Relaxed point defects in RbLaSe2 (R-3m)

Each is one defect in a periodic cell, named by the atoms that it adds and removes. Nearby atoms may have rearranged, and its site needn't be the most stable one. Unless it was free, the lattice is the bulk crystal's, which may come from another functional.

Se in place of one La atom (La11Rb12Se25, charge -1), relaxed in r2SCAN+rVV10:
48
Lattice="-8.8808 2.5637 -7.8789 -2.2202 -8.9728 -7.8789 -11.101 1.2818 7.8789" pbc="T T T"
La -11.085 -3.833 -11.826
Se -11.106 -6.402 -10.213
Se -6.759 -6.396 -10.202
Se -13.334 -2.58 -10.233
Se -8.861 -2.522 -10.195
Rb -17.757 -5.13 -7.913
Rb -13.322 -5.125 -7.853
Rb -11.095 -1.393 -7.862
Rb -8.953 -5.196 -7.784
Rb -4.684 -5.01 -7.773
Se -8.429 -7.923 -5.829
Se -4.338 -7.705 -5.559
Se -19.97 -3.856 -5.552
Se -15.56 -3.832 -5.55
Se -13.261 -0.118 -5.564
Se -8.896 -0.045 -5.564
Se -6.723 -3.784 -5.507
Se -11.185 -4.064 -5.348
La -15.485 1.332 -4.081
La -6.694 -6.482 -4.039
Se -11.108 -6.42 -3.95
La -11.093 1.268 -3.957
La -17.766 -2.551 -3.923
La -8.948 -2.621 -3.894
La -4.436 -2.563 -3.945
La -6.669 1.268 -3.941
La -15.511 -6.339 -3.841
La -13.37 -2.613 -3.805
Se -9.043 -5.3 -2.49
Se -2.15 -1.346 -2.378
Se -11.086 -1.256 -2.269
Se -6.676 -1.311 -2.329
Se -15.598 -1.163 -2.322
Se -13.298 2.547 -2.331
Se -13.77 -4.895 -2.057
Rb -13.246 -7.623 -0.099
Rb -11.171 -3.934 -0.079
Rb -4.193 -0.12 -0.112
Rb -6.7 -3.884 -0.035
Rb -13.282 0.033 0.024
Rb -17.764 0.106 -0.022
Rb -8.804 0.082 0.07
Se -8.89 -2.591 2.265
Se -13.301 -2.537 2.318
Se -15.521 1.298 2.342
Se -10.925 1.455 2.492
La -11.033 -1.238 3.89
Se -8.799 0.216 5.336

Se in place of one La atom (La11Rb12Se25, charge -3), loosely relaxed in r2SCAN+rVV10:
48
Lattice="-8.8808 2.5637 -7.8789 -2.2202 -8.9728 -7.8789 -11.101 1.2818 7.8789" pbc="T T T"
La -11.067 -3.821 -11.818
Se -11.05 -6.384 -10.183
Se -6.62 -6.4 -10.229
Se -8.843 -2.589 -10.208
Se -13.237 -2.526 -10.199
Rb -17.727 -5.093 -7.907
Rb -13.22 -5.024 -7.861
Rb -11.024 -1.17 -7.876
Rb -8.907 -5.141 -7.781
Rb -4.583 -5.076 -7.817
Rb -6.681 -1.4 -7.805
Rb -15.404 -1.204 -7.832
Se -8.597 -7.749 -5.656
Se -19.955 -3.833 -5.569
Se -15.487 -3.842 -5.571
Se -11.056 -3.602 -5.626
Se -4.366 -7.673 -5.528
Se -6.649 -3.824 -5.486
Se -13.272 0.057 -5.496
Se -8.833 0.055 -5.515
La -17.73 -2.567 -3.971
La -15.576 1.419 -3.952
La -15.297 -6.388 -3.894
La -6.717 -6.405 -3.887
La -13.241 -2.59 -3.938
La -8.922 -2.62 -3.878
La -4.405 -2.526 -3.927
La -11.067 1.313 -3.918
La -6.6 1.291 -3.936
Se -15.594 -1.267 -2.441
Se -2.189 -1.278 -2.324
Se -11.073 -1.216 -2.26
Se -6.609 -1.225 -2.301
Se -13.273 2.564 -2.271
Se -8.643 -4.997 -2.191
Se -13.531 -4.85 -2.119
Se -17.665 2.295 -2.07
Rb -13.599 -0.171 -0.165
Rb -13.208 -7.607 -0.1
Rb -11.062 -3.867 -0.064
Rb -4.3 0.006 -0.015
Rb -8.832 0.099 0.102
Se -11.609 1.17 1.786
Se -13.333 -2.583 2.32
Se -8.858 -2.56 2.277
Se -15.518 1.301 2.355
Se -10.025 1.435 3.58
La -11.033 -1.221 3.917

Se in place of one La atom (La11Rb12Se25, charge -5), loosely relaxed in r2SCAN+rVV10:
48
Lattice="-8.8808 2.5637 -7.8789 -2.2202 -8.9728 -7.8789 -11.101 1.2818 7.8789" pbc="T T T"
La -11.044 -3.761 -11.794
Se -11.128 -6.366 -10.155
Se -6.756 -6.361 -10.181
Se -8.873 -2.559 -10.199
Se -13.182 -2.471 -10.127
Rb -17.772 -5.117 -7.895
Rb -10.976 -1.116 -7.889
Rb -4.597 -5.143 -7.824
Rb -15.413 -1.187 -7.817
Rb -13.242 -5.116 -7.741
Rb -8.995 -5.147 -7.724
Rb -6.748 -1.617 -7.742
Se -8.049 -7.638 -5.844
Se -19.986 -3.841 -5.552
Se -15.573 -3.77 -5.599
Se -11.082 -3.535 -5.616
Se -4.247 -7.69 -5.51
Se -8.891 0.038 -5.463
Se -13.317 0.072 -5.498
Se -6.63 -3.826 -5.403
La -15.562 -6.329 -3.975
La -15.751 1.67 -4
La -13.331 -2.581 -3.939
La -17.792 -2.489 -3.943
La -4.359 -2.507 -3.931
La -11.146 1.323 -3.911
La -6.689 1.31 -3.889
La -6.616 -6.381 -3.827
La -8.944 -2.632 -3.844
Se -15.62 -1.276 -2.445
Se -2.12 -1.223 -2.378
Se -11.144 -1.24 -2.259
Se -6.614 -1.234 -2.283
Se -13.566 -4.982 -2.241
Se -8.658 -4.998 -2.162
Se -13.298 2.605 -2.247
Se -17.735 2.087 -1.777
Rb -13.693 -0.102 -0.159
Rb -13.204 -7.623 -0.073
Rb -11.145 -3.904 -0.079
Rb -4.143 -0.1 -0.11
Rb -8.906 0.042 0.034
Se -11.891 1.276 1.958
Se -8.899 -2.682 2.209
Se -13.346 -2.562 2.293
Se -15.727 1.285 2.361
Se -8.857 1.005 3.105
La -10.83 -0.887 3.835

Se in place of one La atom (La11Rb12Se25, charge -2, atomic moments summing to 0.6 μB), loosely relaxed in r2SCAN+rVV10:
48
Lattice="-8.8808 2.5637 -7.8789 -2.2202 -8.9728 -7.8789 -11.101 1.2818 7.8789" pbc="T T T"
La -11.075 -3.822 -11.831
Se -11.051 -6.382 -10.2
Se -6.636 -6.386 -10.22
Se -8.85 -2.564 -10.217
Se -13.25 -2.537 -10.225
Rb -17.735 -5.067 -7.927
Rb -13.233 -5.019 -7.88
Rb -15.413 -1.205 -7.854
Rb -11.04 -1.199 -7.886
Rb -8.926 -5.155 -7.779
Rb -4.535 -5.087 -7.823
Rb -6.674 -1.375 -7.818
Se -8.671 -7.776 -5.631
Se -19.947 -3.825 -5.568
Se -15.505 -3.85 -5.565
Se -11.076 -3.629 -5.622
Se -4.378 -7.675 -5.535
Se -6.652 -3.836 -5.532
Se -13.259 0.038 -5.522
Se -8.833 0.047 -5.532
Se -12.335 -7.329 -3.958
La -13.234 -2.578 -3.97
La -17.725 -2.548 -3.964
La -15.505 1.368 -3.986
La -15.43 -6.397 -3.896
La -6.735 -6.404 -3.91
La -8.916 -2.634 -3.907
La -4.432 -2.552 -3.948
La -11.055 1.309 -3.925
La -6.614 1.291 -3.95
Se -15.556 -1.274 -2.386
Se -2.235 -1.297 -2.33
Se -11.073 -1.235 -2.283
Se -6.609 -1.233 -2.338
Se -13.271 2.562 -2.285
Se -8.655 -5.002 -2.209
Se -13.498 -4.937 -2.167
Se -17.687 2.338 -2.152
Rb -11.046 -3.865 -0.063
Rb -13.486 -0.099 -0.117
Rb -13.26 -7.645 -0.048
Rb -8.771 0.041 0.017
Rb -4.332 0.011 -0.011
Se -11.37 1.182 1.917
Se -13.301 -2.558 2.317
Se -8.87 -2.532 2.308
Se -15.508 1.305 2.327
La -11.063 -1.236 3.957

Se in place of one La atom (La11Rb12Se25, charge -4, atomic moments summing to 0.6 μB), loosely relaxed in r2SCAN+rVV10:
48
Lattice="-8.8808 2.5637 -7.8789 -2.2202 -8.9728 -7.8789 -11.101 1.2818 7.8789" pbc="T T T"
La -11.048 -3.772 -11.798
Se -11.12 -6.378 -10.178
Se -6.741 -6.365 -10.166
Se -8.871 -2.543 -10.207
Se -13.199 -2.498 -10.136
Rb -17.786 -5.095 -7.898
Rb -11.005 -1.125 -7.882
Rb -4.554 -5.09 -7.827
Rb -6.735 -1.549 -7.751
Rb -15.409 -1.204 -7.816
Rb -13.22 -5.15 -7.736
Rb -9.012 -5.173 -7.718
Se -8.249 -7.715 -5.736
Se -15.571 -3.8 -5.585
Se -11.089 -3.536 -5.619
Se -4.324 -7.66 -5.506
Se -19.981 -3.835 -5.546
Se -13.343 0.081 -5.487
Se -8.886 0.05 -5.477
Se -6.63 -3.843 -5.43
La -15.749 1.59 -3.982
La -15.538 -6.327 -3.919
La -13.321 -2.581 -3.944
La -8.944 -2.631 -3.871
La -17.783 -2.506 -3.926
La -4.359 -2.52 -3.928
La -11.152 1.324 -3.919
La -6.675 1.303 -3.907
La -6.645 -6.373 -3.801
Se -15.605 -1.244 -2.434
Se -2.128 -1.234 -2.352
Se -11.142 -1.241 -2.28
Se -6.597 -1.243 -2.312
Se -13.553 -4.976 -2.231
Se -8.664 -4.987 -2.165
Se -13.319 2.59 -2.246
Se -17.743 2.15 -1.87
Rb -13.223 -7.612 -0.057
Rb -11.132 -3.895 -0.075
Rb -13.616 -0.086 -0.13
Rb -4.202 -0.053 -0.072
Rb -8.879 -0.044 -0.059
Se -11.737 1.212 2.051
Se -8.886 -2.667 2.24
Se -13.302 -2.546 2.324
Se -15.651 1.295 2.356
Se -8.926 1.183 2.892
La -10.846 -0.962 3.87

Se in place of one La atom (La11Rb12Se25, charge +2, atomic moments summing to 0.6 μB), relaxed in r2SCAN+rVV10:
48
Lattice="-8.8808 2.5637 -7.8789 -2.2202 -8.9728 -7.8789 -11.101 1.2818 7.8789" pbc="T T T"
La -11.099 -3.84 -11.821
Se -11.093 -6.408 -10.231
Se -6.624 -6.424 -10.203
Se -13.361 -2.575 -10.223
Se -8.873 -2.529 -10.205
Rb -22.196 -5.126 -7.877
Rb -17.763 -5.118 -7.877
Rb -13.314 -5.137 -7.889
Rb -8.885 -5.13 -7.887
Rb -11.119 -1.327 -7.884
Se -4.472 -7.677 -5.557
Se -6.659 -3.848 -5.56
Se -13.34 -0.014 -5.567
Se -8.884 -0.037 -5.553
Se -19.985 -3.851 -5.537
Se -15.534 -3.845 -5.53
Se -9.132 -7.574 -5.413
Se -11.121 -4.125 -5.403
La -8.889 -2.589 -3.953
La -11.095 1.29 -3.953
La -15.519 -6.412 -3.936
Se -11.096 -6.426 -3.946
La -6.685 -6.41 -3.948
La -17.772 -2.573 -3.929
La -13.323 -2.564 -3.943
La -4.435 -2.563 -3.947
La -15.536 1.285 -3.941
La -6.653 1.278 -3.944
Se -9.116 -5.264 -2.466
Se -13.071 -5.248 -2.48
Se -11.103 -1.288 -2.356
Se -13.325 2.562 -2.35
Se -15.521 -1.27 -2.32
Se -6.689 -1.314 -2.343
Se -2.217 -1.281 -2.324
Rb -15.49 -3.851 -0.002
Rb -11.092 -3.859 0.004
Rb -6.724 -3.887 -0.021
Rb -17.74 0.043 0
Rb -13.256 0.037 0.012
Rb -8.885 0.007 -0.012
Rb -4.486 0.004 -0.004
Se -8.873 -2.561 2.35
Se -13.286 -2.535 2.33
Se -15.497 1.293 2.331
Se -10.853 1.419 2.466
La -11.09 -1.265 3.947
Se -8.861 0.273 5.405

Rb in place of one Se atom (La12Rb13Se23, charge +1), loosely relaxed in r2SCAN+rVV10:
48
Lattice="-8.8808 2.5637 -7.8789 -2.2202 -8.9728 -7.8789 -11.101 1.2818 7.8789" pbc="T T T"
La -11.106 -3.836 -11.88
Se -6.652 -6.472 -10.217
Se -13.321 -2.572 -10.241
Se -8.935 -2.521 -10.214
Rb -11.075 -6.376 -8.179
Rb -17.839 -5.114 -7.911
Rb -13.882 -4.854 -7.883
Rb -8.314 -4.806 -7.866
Rb -11.114 -1.259 -7.918
Se -8.905 -7.676 -5.686
Se -11.102 -3.869 -5.683
Se -4.437 -7.686 -5.585
Se -13.334 -0.007 -5.574
Se -8.875 0 -5.585
Se -20.002 -3.856 -5.544
Se -15.649 -3.811 -5.483
Se -6.544 -3.776 -5.489
La -15.52 -6.416 -3.967
La -11.087 -6.399 -3.989
La -6.657 -6.409 -3.999
La -13.338 -2.572 -3.978
La -8.878 -2.559 -3.996
La -15.557 1.272 -3.98
La -11.108 1.278 -4.029
La -6.656 1.274 -4
La -17.813 -2.589 -3.871
La -4.372 -2.523 -3.919
Se -13.298 -5.136 -2.384
Se -8.868 -5.12 -2.376
Se -11.122 -1.295 -2.402
Se -6.666 -1.278 -2.36
Se -17.757 2.589 -2.385
Se -13.341 2.555 -2.406
Se -15.545 -1.282 -2.342
Se -2.164 -1.249 -2.335
Rb -13.313 -7.687 -0.021
Rb -11.126 -3.914 -0.033
Rb -15.45 -3.85 -0.031
Rb -6.665 -3.845 -0.026
Rb -8.92 -0.603 -0.004
Rb -13.321 0.004 -0.048
Rb -4.427 -0.02 -0.041
Rb -17.722 0.082 -0.032
Se -11.051 1.316 2.193
Se -13.303 -2.567 2.324
Se -15.537 1.298 2.324
Se -8.907 -2.668 2.39
La -11.097 -1.255 3.909

Rb in place of one Se atom (La12Rb13Se23, charge +3), relaxed in r2SCAN+rVV10:
48
Lattice="-8.8808 2.5637 -7.8789 -2.2202 -8.9728 -7.8789 -11.101 1.2818 7.8789" pbc="T T T"
La -11.079 -3.439 -12.167
Se -6.789 -6.491 -10.181
Se -13.194 -2.664 -10.218
Se -9.029 -2.638 -10.192
Rb -11.237 -6.338 -10.111
Rb -22.175 -5.119 -7.857
Rb -17.736 -5.098 -7.893
Rb -4.464 -5.139 -7.877
Rb -11.088 -1.299 -7.865
Rb -6.677 -1.305 -7.879
Rb -13.561 -4.988 -7.662
Rb -8.673 -5.018 -7.668
Se -13.571 -0.151 -5.687
Se -8.86 -7.71 -5.539
Se -4.323 -7.74 -5.45
Se -11.109 -3.828 -5.542
Se -6.576 -3.802 -5.453
Se -20.074 -3.9 -5.434
Se -15.628 -3.854 -5.426
Se -8.868 0.113 -5.444
La -11.453 1.069 -4.326
La -6.325 1.102 -4.242
La -11.06 -6.39 -3.93
La -6.628 -6.424 -3.927
La -13.371 -2.625 -3.871
La -8.877 -2.543 -3.925
La -15.614 1.265 -3.877
La -15.467 -6.424 -3.849
La -17.819 -2.592 -3.83
La -4.414 -2.544 -3.829
Se -11.066 -1.143 -2.389
Se -13.163 2.523 -2.389
Se -13.288 -5.13 -2.272
Se -8.847 -5.118 -2.349
Se -15.562 -1.294 -2.285
Se -6.68 -1.153 -2.329
Se -17.74 2.588 -2.272
Se -2.207 -1.278 -2.248
Rb -13.235 0.065 -0.106
Rb -6.764 -3.911 -0.038
Rb -11.054 -3.831 -0.022
Rb -4.441 0.013 0.016
Rb -8.875 -0.249 0.197
Se -13.298 -2.297 2.209
Se -15.331 1.184 2.228
Se -11.066 1.308 2.347
Se -8.929 -2.625 2.443
La -11.068 -1.2 4.024

Rb in place of one Se atom (La12Rb13Se23, charge +2, atomic moments summing to 0.3 μB), loosely relaxed in r2SCAN+rVV10:
48
Lattice="-8.8808 2.5637 -7.8789 -2.2202 -8.9728 -7.8789 -11.101 1.2818 7.8789" pbc="T T T"
La -11.104 -3.746 -11.927
Se -6.676 -6.484 -10.223
Se -13.3 -2.586 -10.244
Se -8.953 -2.541 -10.221
Rb -11.073 -6.392 -8.028
Rb -17.837 -5.102 -7.911
Rb -13.89 -4.85 -7.887
Rb -8.303 -4.801 -7.872
Rb -11.101 -1.251 -7.918
Se -8.916 -7.675 -5.686
Se -11.102 -3.88 -5.686
Se -4.42 -7.692 -5.558
Se -13.352 -0.017 -5.603
Se -8.877 0.025 -5.556
Se -20.028 -3.868 -5.522
Se -15.65 -3.808 -5.485
Se -6.541 -3.772 -5.486
La -11.191 1.238 -4.078
La -15.506 -6.408 -3.965
La -6.663 -6.402 -4.004
La -13.351 -2.583 -3.975
La -8.876 -2.565 -4.004
La -6.578 1.233 -4.049
La -15.57 1.268 -3.969
La -11.072 -6.392 -3.94
La -17.814 -2.592 -3.876
La -4.382 -2.528 -3.905
Se -13.302 -5.128 -2.376
Se -8.854 -5.109 -2.365
Se -11.117 -1.271 -2.418
Se -6.669 -1.248 -2.365
Se -17.753 2.583 -2.375
Se -13.322 2.551 -2.413
Se -15.552 -1.288 -2.348
Se -2.166 -1.246 -2.349
Rb -13.327 0 -0.063
Rb -15.461 -3.854 -0.036
Rb -11.123 -3.917 -0.032
Rb -6.663 -3.847 -0.032
Rb -8.925 -0.632 -0.009
Rb -4.415 -0.013 -0.038
Rb -17.733 0.075 -0.037
Se -11.041 1.315 2.196
Se -13.302 -2.536 2.295
Se -15.51 1.287 2.293
Se -8.903 -2.671 2.399
La -11.087 -1.249 3.919
Rb -11.101 1.285 7.859

Rb in place of one La atom (La11Rb13Se24, charge -2), relaxed in r2SCAN+rVV10:
48
Lattice="-8.8808 2.5637 -7.8789 -2.2202 -8.9728 -7.8789 -11.101 1.2818 7.8789" pbc="T T T"
La -11.095 -3.849 -11.824
Se -11.1 -6.413 -10.191
Se -6.694 -6.4 -10.22
Se -13.273 -2.557 -10.212
Se -8.889 -2.603 -10.222
Rb -17.785 -5.123 -7.93
Rb -4.541 -5.111 -7.852
Rb -6.695 -1.38 -7.852
Rb -11.064 -1.188 -7.912
Rb -8.918 -5.152 -7.826
Rb -13.291 -5.134 -7.834
Rb -15.428 -1.221 -7.842
Se -8.645 -7.811 -5.658
Se -11.085 -3.586 -5.658
Se -19.98 -3.847 -5.578
Se -15.55 -3.838 -5.588
Se -4.402 -7.701 -5.54
Se -6.665 -3.85 -5.526
Se -13.295 0.014 -5.517
Se -8.868 0.036 -5.536
La -15.512 -6.403 -3.969
La -17.763 -2.568 -3.958
Rb -11.097 -6.41 -3.942
La -6.696 -6.424 -3.914
La -13.296 -2.596 -3.943
La -8.908 -2.59 -3.915
La -4.433 -2.555 -3.949
La -15.556 1.316 -3.941
La -11.102 1.281 -3.927
La -6.656 1.285 -3.941
Se -15.565 -1.299 -2.372
Se -2.208 -1.279 -2.353
Se -11.099 -1.266 -2.291
Se -6.631 -1.248 -2.328
Se -13.305 2.553 -2.29
Se -13.556 -5.011 -2.231
Se -8.647 -4.996 -2.204
Se -17.775 2.299 -2.23
Rb -13.28 -7.67 -0.058
Rb -11.107 -3.874 -0.053
Rb -13.43 -0.066 -0.043
Rb -8.87 0.024 0.047
Rb -4.336 -0.019 -0.034
Se -11.331 1.147 2.202
Se -13.348 -2.603 2.316
Se -8.877 -2.58 2.291
Se -15.588 1.279 2.314
La -11.077 -1.264 3.91

Rb in place of one La atom (La11Rb13Se24, charge -1, atomic moments summing to 0.6 μB), relaxed in r2SCAN+rVV10:
48
Lattice="-8.8808 2.5637 -7.8789 -2.2202 -8.9728 -7.8789 -11.101 1.2818 7.8789" pbc="T T T"
La -11.093 -3.843 -11.824
Se -11.095 -6.409 -10.193
Se -6.683 -6.397 -10.224
Se -13.271 -2.556 -10.201
Se -8.882 -2.6 -10.225
Rb -17.778 -5.126 -7.921
Rb -11.054 -1.183 -7.928
Rb -13.299 -5.132 -7.842
Rb -8.908 -5.144 -7.841
Rb -4.546 -5.12 -7.832
Rb -6.705 -1.384 -7.837
Rb -15.442 -1.224 -7.849
Se -11.091 -3.585 -5.656
Se -8.646 -7.819 -5.646
Se -19.984 -3.85 -5.576
Se -15.547 -3.83 -5.584
Se -4.412 -7.704 -5.536
Se -6.671 -3.858 -5.52
Se -13.299 0.028 -5.539
Se -8.874 0.034 -5.534
La -15.543 -6.41 -3.996
La -17.775 -2.573 -3.971
La -13.307 -2.569 -3.959
Rb -11.098 -6.41 -3.941
La -6.662 -6.413 -3.891
La -8.892 -2.573 -3.908
La -4.436 -2.563 -3.945
La -15.546 1.286 -3.924
La -11.088 1.287 -3.913
La -6.656 1.28 -3.942
Se -2.205 -1.271 -2.363
Se -15.56 -1.313 -2.349
Se -11.109 -1.274 -2.305
Se -6.631 -1.253 -2.325
Se -13.31 2.547 -2.297
Se -13.555 -5.002 -2.242
Se -8.66 -5.006 -2.215
Se -17.768 2.297 -2.231
Rb -4.331 -0.01 -0.054
Rb -13.289 -7.678 -0.045
Rb -11.101 -3.865 -0.04
Rb -13.415 -0.062 -0.037
Rb -8.876 0.016 0.035
Se -11.317 1.158 2.211
Se -13.348 -2.597 2.314
Se -8.866 -2.573 2.303
Se -15.589 1.271 2.309
La -11.092 -1.278 3.903

La in place of one Se atom (La13Rb12Se23, charge +1, atomic moments summing to 0.9 μB), loosely relaxed in r2SCAN+rVV10:
48
Lattice="-8.8808 2.5637 -7.8789 -2.2202 -8.9728 -7.8789 -11.101 1.2818 7.8789" pbc="T T T"
La -10.858 -3.655 -12.008
La -12.596 -5.523 -10.55
Se -6.706 -6.431 -10.157
Se -13.273 -2.628 -10.236
Se -8.8 -2.518 -10.175
Rb -17.687 -5.159 -7.864
Rb -8.87 -5.096 -7.864
Rb -11.059 -1.374 -7.899
Rb -15.573 -1.315 -7.878
Rb -8.818 2.515 -7.829
Rb -13.441 -5.043 -7.448
Se -8.886 -7.718 -5.559
Se -19.831 -3.86 -5.599
Se -6.607 -3.847 -5.553
Se -13.36 -0.151 -5.624
Se -8.784 -0.117 -5.6
Se -4.398 -7.706 -5.498
Se -11.071 -3.874 -5.494
Se -15.563 -3.864 -5.433
La -11.136 0.991 -4.132
La -6.77 -6.354 -3.993
La -6.668 1.3 -3.97
La -11.078 -6.432 -3.885
La -17.729 -2.56 -3.875
La -13.304 -2.629 -3.851
La -8.839 -2.592 -3.92
La -4.393 -2.551 -3.922
La -15.497 1.251 -3.938
La -15.561 -6.442 -3.828
Se -13.208 2.545 -2.364
Se -13.3 -5.182 -2.263
Se -8.851 -5.154 -2.297
Se -11.065 -1.361 -2.307
Se -15.486 -1.277 -2.292
Se -6.636 -1.265 -2.33
Se -2.196 -1.322 -2.268
Se -17.679 2.548 -2.299
Rb -15.512 -3.853 0.02
Rb -11.036 -3.858 0.011
Rb -17.672 -0.016 0.01
Rb -8.889 -0.029 0.017
Rb -4.43 -0.031 0.019
Rb -13.254 0.051 -0.007
Se -13.241 -2.439 2.262
Se -8.844 -2.56 2.364
Se -15.536 1.295 2.37
Se -11.087 1.299 2.393
La -11.034 -1.248 3.988

La in place of one Se atom (La13Rb12Se23, charge +3, atomic moments summing to 0.9 μB), loosely relaxed in r2SCAN+rVV10:
48
Lattice="-8.8808 2.5637 -7.8789 -2.2202 -8.9728 -7.8789 -11.101 1.2818 7.8789" pbc="T T T"
Se -13.061 -5.268 -13.203
La -11.14 -5.092 -10.409
Se -13.022 -2.752 -10.374
Se -9.216 -2.743 -10.37
Se -6.865 -6.459 -10.129
Rb -4.525 -5.113 -7.958
Rb -6.663 -1.382 -7.876
Rb -11.116 -1.333 -7.859
Rb -17.806 -5.151 -7.814
Rb -15.535 -1.383 -7.836
Rb -8.832 2.414 -7.842
Rb -13.572 -5.085 -7.623
Rb -8.704 -5.105 -7.603
Se -8.849 -0.17 -5.561
Se -13.38 -0.137 -5.564
Se -8.845 -7.734 -5.498
Se -11.122 -3.908 -5.529
Se -6.52 -3.889 -5.463
Se -15.659 -3.884 -5.423
Se -20.213 -3.986 -5.266
La -2.212 -5.726 -4.963
La -11.165 0.971 -4.078
La -6.617 1.003 -3.964
La -6.607 -6.472 -3.935
La -11.074 -6.442 -3.87
La -13.362 -2.666 -3.857
La -8.864 -2.677 -3.904
La -17.823 -2.604 -3.857
La -4.428 -2.498 -3.855
La -15.543 1.231 -3.929
La -15.562 -6.418 -3.799
Se -13.115 2.557 -2.414
Se -8.785 -5.221 -2.298
Se -11.088 -1.365 -2.315
Se -15.59 -1.315 -2.317
Se -17.703 2.509 -2.273
Se -13.309 -5.181 -2.191
Se -6.667 -1.384 -2.227
Se -2.215 -1.311 -2.241
Rb -13.331 0.285 -0.175
Rb -10.958 -3.838 -0.06
Rb -8.924 -0.034 0.08
Rb -4.407 -0.035 0.088
Se -13.285 -1.859 2.05
Se -8.94 -2.619 2.412
Se -15.523 1.272 2.358
Se -11.114 1.351 2.429
La -11.053 -1.156 3.994

La in place of one Se atom (La13Rb12Se23, charge +5), loosely relaxed in r2SCAN+rVV10:
48
Lattice="-8.8808 2.5637 -7.8789 -2.2202 -8.9728 -7.8789 -11.101 1.2818 7.8789" pbc="T T T"
Se -13.082 -5.238 -13.221
La -11.038 -3.134 -12.114
La -11.253 -6.413 -11.433
Se -13.206 -2.681 -10.235
Se -8.984 -2.572 -10.173
Se -6.701 -6.479 -10.147
Rb -17.687 -5.136 -7.919
Rb -11.119 -1.306 -7.872
Rb -6.652 -1.291 -7.863
Rb -8.76 -5.055 -7.723
Rb -13.473 -5.024 -7.704
Se -13.74 -0.255 -5.777
Se -8.835 -7.717 -5.535
Se -11.095 -3.786 -5.527
Se -6.6 -3.805 -5.462
Se -15.665 -3.887 -5.444
Se -8.862 0.298 -5.264
Se -20.255 -4.004 -5.178
La -11.746 0.899 -4.372
La -6.05 0.984 -4.154
La -11.053 -6.379 -3.956
La -6.689 -6.4 -3.927
La -13.41 -2.689 -3.893
La -8.885 -2.59 -3.908
La -15.679 1.267 -3.908
La -15.392 -6.432 -3.848
La -17.76 -2.563 -3.781
La -4.425 -2.555 -3.814
Se -8.862 -5.123 -2.36
Se -11.085 -1.139 -2.435
Se -13.15 2.524 -2.446
Se -13.259 -5.137 -2.254
Se -15.547 -1.275 -2.287
Se -6.681 -1.182 -2.318
Se -17.724 2.615 -2.264
Se -2.224 -1.286 -2.24
Rb -13.17 0.12 -0.166
Rb -6.858 -3.975 -0.066
Rb -13.279 -7.685 -0.04
Rb -15.543 -3.816 0.007
Rb -11.064 -3.774 -0.049
Rb -4.457 -0.006 0.019
Rb -8.875 -0.177 0.161
Se -13.291 -2.152 2.156
Se -15.22 1.121 2.187
Se -11.039 1.322 2.343
Se -8.974 -2.645 2.433
La -11.043 -1.134 4.031

La in place of one Se atom (La13Rb12Se23, charge -1), loosely relaxed in r2SCAN+rVV10:
48
Lattice="-8.8808 2.5637 -7.8789 -2.2202 -8.9728 -7.8789 -11.101 1.2818 7.8789" pbc="T T T"
La -11.112 -4.069 -11.854
Se -6.706 -6.395 -10.17
Se -13.329 -2.604 -10.164
Se -8.891 -2.61 -10.171
La -11.098 -6.404 -10.128
Rb -17.747 -5.145 -7.878
Rb -15.535 -1.276 -7.859
Rb -11.128 -1.302 -7.892
Rb -13.437 -5.066 -7.787
Rb -8.746 -5.048 -7.778
Se -4.523 -7.634 -5.695
Se -19.903 -3.796 -5.682
Se -8.875 -0.096 -5.693
Se -8.895 -7.687 -5.56
Se -11.105 -3.856 -5.559
Se -15.529 -3.829 -5.51
Se -6.633 -3.828 -5.515
Se -13.245 0.047 -5.516
La -10.885 1.41 -3.983
La -6.858 1.387 -3.978
La -15.602 -6.398 -3.906
La -11.105 -6.411 -3.927
La -6.618 -6.426 -3.925
La -17.804 -2.589 -3.924
La -4.447 -2.565 -3.893
La -13.279 -2.508 -3.917
La -8.875 -2.514 -3.925
La -15.474 1.292 -3.915
Se -13.327 -5.112 -2.339
Se -8.882 -5.126 -2.339
Se -15.527 -1.273 -2.334
Se -6.701 -1.265 -2.284
Se -2.219 -1.278 -2.31
Se -11.068 -1.24 -2.294
Se -17.753 2.552 -2.338
Se -13.272 2.575 -2.293
Rb -13.313 -7.685 -0.004
Rb -15.521 -3.81 -0.003
Rb -11.111 -3.82 0
Rb -17.722 0.001 -0.001
Rb -13.336 -0.006 0.029
Rb -4.474 -0.009 -0.013
Rb -8.888 -0.13 0.094
Se -11.124 1.272 2.343
Se -13.336 -2.63 2.386
Se -8.865 -2.559 2.371
Se -15.606 1.306 2.385
La -11.125 -1.336 3.974

La in place of one Se atom (La13Rb12Se23, charge +2, atomic moments summing to 1.4 μB), loosely relaxed in r2SCAN+rVV10:
48
Lattice="-8.8808 2.5637 -7.8789 -2.2202 -8.9728 -7.8789 -11.101 1.2818 7.8789" pbc="T T T"
La -10.856 -3.511 -12.093
La -12.462 -5.604 -10.505
Se -13.266 -2.714 -10.234
Se -8.835 -2.504 -10.186
Se -6.694 -6.433 -10.14
Rb -17.695 -5.143 -7.857
Rb -8.857 -5.084 -7.855
Rb -4.407 -5.143 -7.855
Rb -11.073 -1.384 -7.904
Rb -15.607 -1.345 -7.893
Rb -13.481 -5.005 -7.443
Se -13.459 -0.19 -5.651
Se -8.874 -7.727 -5.563
Se -8.805 -0.057 -5.555
Se -19.891 -3.867 -5.545
Se -11.079 -3.859 -5.494
Se -6.596 -3.842 -5.548
Se -4.279 -7.778 -5.444
Se -15.595 -3.868 -5.413
La -11.263 0.908 -4.236
La -6.753 -6.365 -4.035
La -6.584 1.253 -3.962
La -11.074 -6.422 -3.897
La -8.84 -2.591 -3.921
La -4.404 -2.545 -3.902
La -15.536 1.249 -3.93
La -15.542 -6.444 -3.81
La -13.336 -2.661 -3.832
La -17.735 -2.556 -3.848
Se -13.135 2.581 -2.375
Se -8.827 -5.166 -2.329
Se -15.492 -1.266 -2.276
Se -11.082 -1.337 -2.332
Se -6.634 -1.28 -2.314
Se -2.2 -1.332 -2.259
Se -17.669 2.565 -2.293
Se -13.29 -5.189 -2.249
Rb -11.019 -3.852 -0.01
Rb -8.889 -0.058 0.029
Rb -17.693 -0.004 0.016
Rb -4.421 -0.029 0.023
Rb -13.25 0.097 -0.03
Rb -19.902 3.788 0.03
Se -13.254 -2.35 2.232
Se -8.86 -2.567 2.377
Se -15.513 1.279 2.377
Se -11.083 1.317 2.384
La -11.02 -1.206 3.996
